Relaxed structures from a DFT study of an ordered monolayer of the phosphonic acid C4H11O3P (R-PO(OH)2 → RPO3H* + H*, R = butyl, H* on a surface anion) on bare monoclinic HfO2(-111)

They can include metastable forms, forms that only their symmetry keeps from distorting, and reference structures, such as a clean host or a free molecule. Many lattices were held, and may come from another functional. Learned potentials proposed many of the starting structures, and made any amorphous part.

A slab (8 C, 22 H, 12 Hf, 30 O and 2 P atoms), relaxed in rev-vdW-DF2 with the first 12 atoms held:
74
Lattice="6.2653 3.6776 0 -5.6051 3.6776 0 0 0 36" pbc="T T F"
O -3.946 3.174 1
O 4.985 4.093 1.448
O -1.22 4.177 1.553
Hf -2.428 2.306 1.904
O 2.559 4.306 1.949
O 1.771 1.988 2.135
Hf 3.791 2.556 2.16
Hf 0.645 3.773 2.445
Hf -5.026 3.994 2.425
O 0.221 5.776 2.943
O -0.571 2.208 3.154
O -3.358 3.061 3.492
O 3.73 2.892 4.13
O 1.032 3.852 4.506
O 0.228 0.26 4.74
Hf -0.123 5.707 5.065
O -1.388 4.096 5.232
Hf -0.286 2.252 5.272
O -2.225 1.672 5.538
Hf -3.334 3.485 5.486
Hf 2.787 3.774 5.758
O 1.775 1.82 6.01
O 1.638 5.596 6.293
O 4.483 2.892 6.634
O -0.281 2.606 7.315
O -3.011 3.603 7.673
O 2.405 3.632 7.872
Hf 1.413 1.702 8.107
O -5.405 3.775 8.455
Hf 1.957 5.631 8.468
O -0.028 5.036 8.613
Hf 4.493 3.264 8.68
Hf -1.252 3.435 8.957
O -2.288 1.558 9.078
O -2.482 5.34 9.437
O 0.48 2.543 9.774
H -2.511 5.348 10.419
H 0.501 1.893 10.538
O 1.77 5.832 10.59
O 4.98 3.064 10.753
O -1.649 3.625 11.098
P 0.748 6.682 11.435
H 3.016 5.331 11.55
O 0.704 0.726 11.665
O 3.695 5.261 12.303
P -1.726 2.91 12.441
H 0.124 1.709 12.502
H 0.15 4.891 12.89
O -0.346 2.502 13.039
C 0.616 5.875 13.046
H -3.49 4.178 13.344
H 1.647 5.661 13.372
C -2.475 3.943 13.701
H -1.929 4.899 13.726
H 4.449 3.205 13.826
C -0.105 6.703 14.117
H -0.31 0.35 14.181
H -2.992 2.294 15.022
C -2.496 3.281 15.085
H -1.462 3.076 15.416
H -0.521 5.069 15.489
C -0.04 6.061 15.506
H -4.254 4.314 15.8
H 1.016 5.869 15.766
C -3.211 4.149 16.122
H -2.744 5.148 16.144
H 3.871 3.49 16.328
C 4.922 3.265 16.577
H -0.818 0.554 16.662
H -3.651 2.54 17.533
C -3.179 3.537 17.521
H -0.666 6.462 17.568
H -2.141 3.413 17.873
H -3.709 4.167 18.252

A slab (8 C, 22 H, 12 Hf, 30 O and 2 P atoms), relaxed in rev-vdW-DF2 with the first 12 atoms held:
74
Lattice="6.2653 3.6776 0 -5.6051 3.6776 0 0 0 36" pbc="T T F"
O -3.946 3.174 1
O 4.985 4.093 1.448
O -1.22 4.177 1.553
Hf -2.428 2.306 1.904
O 2.559 4.306 1.949
O 1.771 1.988 2.135
Hf 3.791 2.556 2.16
Hf 0.645 3.773 2.445
Hf -5.026 3.994 2.425
O 0.221 5.776 2.943
O -0.571 2.208 3.154
O -3.358 3.061 3.492
O 3.727 2.882 4.13
O 1.028 3.846 4.505
O 0.229 0.262 4.733
Hf -0.124 5.707 5.061
Hf -0.285 2.247 5.28
O -1.385 4.096 5.254
O -2.229 1.676 5.53
Hf -3.337 3.488 5.484
Hf 2.785 3.772 5.753
O 1.775 1.814 6.024
O 1.637 5.596 6.282
O 4.498 2.925 6.625
O -0.283 2.569 7.332
O -3.022 3.606 7.678
O 2.404 3.616 7.854
Hf 1.407 1.695 8.138
Hf 1.959 5.606 8.448
O -5.394 3.758 8.487
O -0.07 5.048 8.567
Hf 4.504 3.253 8.667
Hf -1.28 3.44 8.941
O -2.277 1.539 9.041
O -2.483 5.383 9.474
O 0.482 2.606 9.757
H -2.531 5.242 10.447
O 1.71 5.617 10.512
H 0.648 2.679 10.721
O 5.061 3.145 10.858
O -1.699 3.55 11.032
P 0.868 6.503 11.432
O -4.57 4.143 11.645
H 4.305 4.376 11.706
H 0.569 1.295 12.108
P -1.458 2.767 12.339
O 3.997 5.082 12.36
O 0.036 2.524 12.571
H 0.292 4.736 12.931
C 0.785 5.712 13.042
H 1.841 5.471 13.262
H -3.245 3.829 13.461
C -2.185 3.671 13.711
H -1.723 4.672 13.723
H 4.706 3.055 13.983
H -0.02 0.206 14.184
C 0.177 6.556 14.167
H -2.495 1.975 15.025
C -2.031 2.977 15.068
H -0.96 2.807 15.285
H -0.099 4.897 15.532
C 0.366 5.897 15.537
H 1.443 5.719 15.706
H -3.73 3.975 15.952
C -2.669 3.792 16.196
H -2.197 4.788 16.239
H 4.321 3.252 16.525
H -0.37 0.368 16.73
C -0.207 6.74 16.675
H -3.046 2.121 17.55
C -2.555 3.109 17.557
H -0.085 6.245 17.651
H -1.499 2.949 17.833
H -3.022 3.71 18.352

A slab (8 C, 22 H, 12 Hf, 30 O and 2 P atoms), relaxed in rev-vdW-DF2 with the first 12 atoms held:
74
Lattice="6.2653 3.6776 0 -5.6051 3.6776 0 0 0 36" pbc="T T F"
O -3.946 3.174 1
O 4.985 4.093 1.448
O -1.22 4.177 1.553
Hf -2.428 2.306 1.904
O 2.559 4.306 1.949
O 1.771 1.988 2.135
Hf 3.791 2.556 2.16
Hf 0.645 3.773 2.445
Hf -5.026 3.994 2.425
O 0.221 5.776 2.943
O -0.571 2.208 3.154
O -3.358 3.061 3.492
O 3.73 2.909 4.126
O 1.037 3.843 4.503
O 0.237 0.278 4.741
Hf -0.117 5.704 5.042
O -1.395 4.101 5.207
Hf -0.281 2.263 5.29
Hf -3.342 3.492 5.49
O -2.214 1.676 5.566
Hf 2.781 3.788 5.757
O 1.789 1.825 6.065
O 1.616 5.6 6.275
O 4.491 2.869 6.611
O -0.234 2.74 7.317
O -3.004 3.501 7.651
O 2.47 3.744 7.88
Hf 1.443 1.733 8.17
O 0.222 0.133 8.457
Hf 1.988 5.694 8.488
Hf 4.497 3.167 8.623
O 0.073 5.118 8.752
Hf -1.242 3.589 8.913
O -2.127 1.583 9.109
O -2.383 5.343 9.172
O 0.464 2.634 9.807
H -2.071 1.419 10.084
H 0.62 2.1 10.629
O 2.144 5.909 10.582
O 4.603 3.427 10.791
O -1.977 3.493 11.01
P -3.437 3.244 11.541
O 1.308 0.828 11.686
H -1 4.48 11.875
P 4.605 2.968 12.242
H 2.438 3.886 12.423
O -0.46 5.167 12.398
H 0.139 0.505 12.54
H 2.442 2.155 12.603
C 2.96 3.066 12.942
H -2.432 1.785 13.11
O 5.568 3.857 13.099
C -3.235 2.532 13.184
H 2.089 5.695 13.434
H -1.99 4.113 14.005
C -2.882 3.533 14.29
H 0.897 4.104 14.418
H -3.714 4.245 14.412
C 2.873 3.206 14.465
H 0.885 2.361 14.637
H 3.423 4.096 14.796
C 1.417 3.282 14.943
H 3.374 2.354 14.952
H -1.705 2.209 15.531
C -2.611 2.837 15.626
H 2.821 5.826 15.844
C 1.298 3.469 16.457
H -1.684 4.556 16.618
H 0.264 3.328 16.801
C -2.464 3.8 16.801
H 1.612 4.478 16.767
H 1.932 2.753 17
H -3.41 4.332 16.986
H -2.199 3.264 17.725

A slab (4 C, 11 H, 12 Hf, 27 O and 1 P atoms), relaxed in rev-vdW-DF2 with the first 12 atoms held:
55
Lattice="6.2653 3.6776 0 -5.6051 3.6776 0 0 0 36" pbc="T T F"
O -3.946 3.174 1
O 4.985 4.093 1.448
O -1.22 4.177 1.553
Hf -2.428 2.306 1.904
O 2.559 4.306 1.949
O 1.771 1.988 2.135
Hf 3.791 2.556 2.16
Hf 0.645 3.773 2.445
Hf -5.026 3.994 2.425
O 0.221 5.776 2.943
O -0.571 2.208 3.154
O -3.358 3.061 3.492
O 3.728 2.89 4.136
O 1.035 3.855 4.505
O 0.224 0.25 4.744
Hf -0.127 5.701 5.058
O -1.391 4.092 5.226
Hf -0.285 2.249 5.272
O -2.226 1.668 5.529
Hf -3.334 3.485 5.483
Hf 2.791 3.756 5.778
O 1.77 1.814 6.002
O 1.633 5.58 6.301
O 4.482 2.872 6.647
O -0.224 2.652 7.308
O -3.047 3.676 7.661
O 2.368 3.559 7.916
Hf 1.405 1.694 8.142
Hf 1.932 5.615 8.435
O -2.23 1.562 8.58
O -5.407 3.752 8.617
Hf 4.476 3.24 8.698
O -0.053 5.049 8.716
Hf -1.292 3.391 8.932
O -2.47 5.243 9.544
O 0.465 2.531 9.831
H 3.027 1.793 10.491
O 2.127 5.378 10.498
H 0.204 1.994 10.601
O 4.188 3.849 10.77
O -1.89 2.784 10.917
P 3.51 5.192 11.188
H 2.042 2.811 11.815
C 1.999 2.827 12.917
H 1.068 4.772 12.924
H 0.779 1.009 13
H -0.152 2.53 13
C 3.206 5.109 12.971
H 2.923 2.343 13.284
H -3.16 2.472 13.323
C 0.766 2.048 13.373
C 1.963 4.292 13.36
H 4.115 4.693 13.437
H 0.7 2.007 14.473
H 1.847 4.338 14.458

A slab (4 C, 11 H, 12 Hf, 27 O and 1 P atoms), relaxed in rev-vdW-DF2 with the first 12 atoms held:
55
Lattice="6.2653 3.6776 0 -5.6051 3.6776 0 0 0 36" pbc="T T F"
O -3.946 3.174 1
O 4.985 4.093 1.448
O -1.22 4.177 1.553
Hf -2.428 2.306 1.904
O 2.559 4.306 1.949
O 1.771 1.988 2.135
Hf 3.791 2.556 2.16
Hf 0.645 3.773 2.445
Hf -5.026 3.994 2.425
O 0.221 5.776 2.943
O -0.571 2.208 3.154
O -3.358 3.061 3.492
O 3.725 2.88 4.137
O 1.034 3.855 4.508
O 0.225 0.248 4.742
Hf -0.129 5.7 5.057
O -1.389 4.09 5.239
Hf -0.287 2.245 5.271
O -2.233 1.668 5.516
Hf -3.335 3.487 5.484
Hf 2.793 3.755 5.781
O 1.765 1.814 6.009
O 1.63 5.583 6.312
O 4.491 2.881 6.642
O -0.251 2.608 7.314
O -3.053 3.676 7.661
O 2.364 3.559 7.901
Hf 1.393 1.703 8.152
Hf 1.933 5.621 8.429
O -2.245 1.552 8.571
Hf 4.481 3.235 8.701
O -5.399 3.758 8.663
O -0.058 5.049 8.702
Hf -1.306 3.382 8.93
O -2.467 5.262 9.535
O 0.5 2.613 9.855
H 0.982 3.36 10.282
O 2.058 5.136 10.506
H -2.598 5.423 10.491
O -2.083 2.808 10.818
O 4.212 3.822 10.758
P 3.48 5.135 11.166
H -0.212 1.141 12.207
C 3.346 5.123 12.967
H 2.496 5.772 13.238
C -0.369 1.128 13.299
H 3.089 4.094 13.272
H -1.464 2.986 13.386
H 5.75 3.744 13.573
H 1.78 1.118 13.708
C -1.627 1.927 13.654
H 1.039 2.737 13.698
C 0.877 1.685 13.987
H -1.785 1.897 14.747
H 0.787 1.654 15.085

A slab (4 C, 11 H, 12 Hf, 27 O and 1 P atoms), relaxed in rev-vdW-DF2 with the first 12 atoms held:
55
Lattice="6.2653 3.6776 0 -5.6051 3.6776 0 0 0 36" pbc="T T F"
O -3.946 3.174 1
O 4.985 4.093 1.448
O -1.22 4.177 1.553
Hf -2.428 2.306 1.904
O 2.559 4.306 1.949
O 1.771 1.988 2.135
Hf 3.791 2.556 2.16
Hf 0.645 3.773 2.445
Hf -5.026 3.994 2.425
O 0.221 5.776 2.943
O -0.571 2.208 3.154
O -3.358 3.061 3.492
O 3.72 2.887 4.123
O 1.029 3.829 4.504
O 0.244 0.279 4.738
Hf -0.121 5.709 5.051
Hf -0.278 2.253 5.301
O -1.38 4.099 5.263
O -2.22 1.677 5.512
Hf -3.333 3.479 5.485
Hf 2.786 3.791 5.743
O 1.803 1.814 6.076
O 1.629 5.596 6.255
O 4.495 2.941 6.585
O -0.287 2.595 7.364
O -2.996 3.437 7.684
O 2.484 3.743 7.884
Hf 1.462 1.65 8.158
O -5.406 3.774 8.45
O -0.025 5.086 8.413
Hf 1.922 5.668 8.479
Hf 4.449 3.186 8.63
Hf -1.197 3.577 8.951
O -2.401 5.317 9.214
O -2.303 1.646 9.448
O 0.47 2.485 9.772
H 3.964 5.097 10.404
O 1.522 5.462 10.537
H 0.774 2.806 10.638
O 4.966 3.129 10.694
O -0.712 4.274 11.046
P 0.114 5.565 11.235
H -4.107 3.473 12.501
H -0.018 0.666 12.756
C 0.472 5.874 12.973
C -5.009 3.507 13.138
H 1.048 5.014 13.358
H -0.485 5.905 13.522
H -2.915 5.084 14.048
H 1.173 2.284 14.357
C -4.591 3.798 14.579
C 1.792 1.433 14.688
H -3.971 2.964 14.956
H 0.119 0.158 15.226
H 2.115 1.633 15.72
